Relaxed crystal structures

Zn2TeO5 (C2/c), relaxed in HSE06+D3:
{"group": "C2/c", "cell": {"a": 10.239, "b": 5.158, "c": 7.105, "beta": 111.14}, "sites": [["Zn", "8f", 0.1417, 0.484, 0.2394], ["Te", "4a", 0, 0, 0], ["O", "4e", 0, 0.8314, 0.25], ["O", "8f", 0.0827, 0.3147, 0.4618], ["O", "8f", 0.1769, 0.1468, 0.1354]]}

Ag2TeO3 (P21/c), relaxed in HSE06+D3:
{"group": "P2_1/c", "cell": {"a": 4.863, "b": 10.468, "c": 6.891, "beta": 92.83}, "sites": [["Ag", "4e", 0.2552, 0.0804, 0.3747], ["Ag", "4e", 0.2598, 0.7474, 0.8929], ["Te", "4e", 0.2478, 0.0916, 0.8635], ["O", "4e", 0.1369, 0.6015, 0.626], ["O", "4e", 0.2526, 0.5403, 0.1815], ["O", "4e", 0.2709, 0.2254, 0.6828]]}

Ag2TeO3 (P21/c), relaxed in r2SCAN+rVV10:
{"group": "P2_1/c", "cell": {"a": 4.871, "b": 10.291, "c": 7.051, "beta": 94.26}, "sites": [["Ag", "4e", 0.2717, 0.077, 0.3823], ["Ag", "4e", 0.269, 0.7422, 0.9047], ["Te", "4e", 0.242, 0.0926, 0.8618], ["O", "4e", 0.1452, 0.6046, 0.6316], ["O", "4e", 0.2379, 0.5436, 0.1828], ["O", "4e", 0.2644, 0.2289, 0.6829]]}

BiTeO4 (Cc), relaxed in HSE06+D3:
{"group": "Cc", "cell": {"a": 12.68, "b": 5.52, "c": 10.185, "beta": 114.52}, "sites": [["Bi", "4a", 0, 0.0353, 0], ["Bi", "4a", 0.2272, 0.4568, 0.5876], ["Te", "4a", 0.0023, 0.4931, 0.2403], ["Te", "4a", 0.2705, 0.0783, 0.8583], ["O", "4a", 0.0753, 0.2817, 0.4021], ["O", "4a", 0.1037, 0.2593, 0.8584], ["O", "4a", 0.1053, 0.3784, 0.161], ["O", "4a", 0.1853, 0.0989, 0.6525], ["O", "4a", 0.3151, 0.3968, 0.8404], ["O", "4a", 0.3935, 0.0929, 0.3245], ["O", "4a", 0.4028, 0.2558, 0.6279], ["O", "4a", 0.4278, 0.2164, 0.0876]]}

La2O2Te (I4/mmm), relaxed in HSE06+D3:
{"group": "I4/mmm", "cell": {"a": 4.066, "c": 12.846}, "sites": [["La", "4e", 0, 0, 0.3426], ["O", "4d", 0, 0.5, 0.25], ["Te", "2a", 0, 0, 0]]}

BaTe2O6 (Cmcm), relaxed in HSE06+D3:
{"group": "Cmcm", "cell": {"a": 5.53, "b": 12.665, "c": 7.302}, "sites": [["Ba", "4c", 0, 0.2811, 0.25], ["Te", "4a", 0, 0, 0], ["Te", "4c", 0, 0.5858, 0.25], ["O", "4c", 0, 0.7292, 0.25], ["O", "4c", 0, 0.9538, 0.25], ["O", "16h", 0.2371, 0.1056, 0.0445]]}
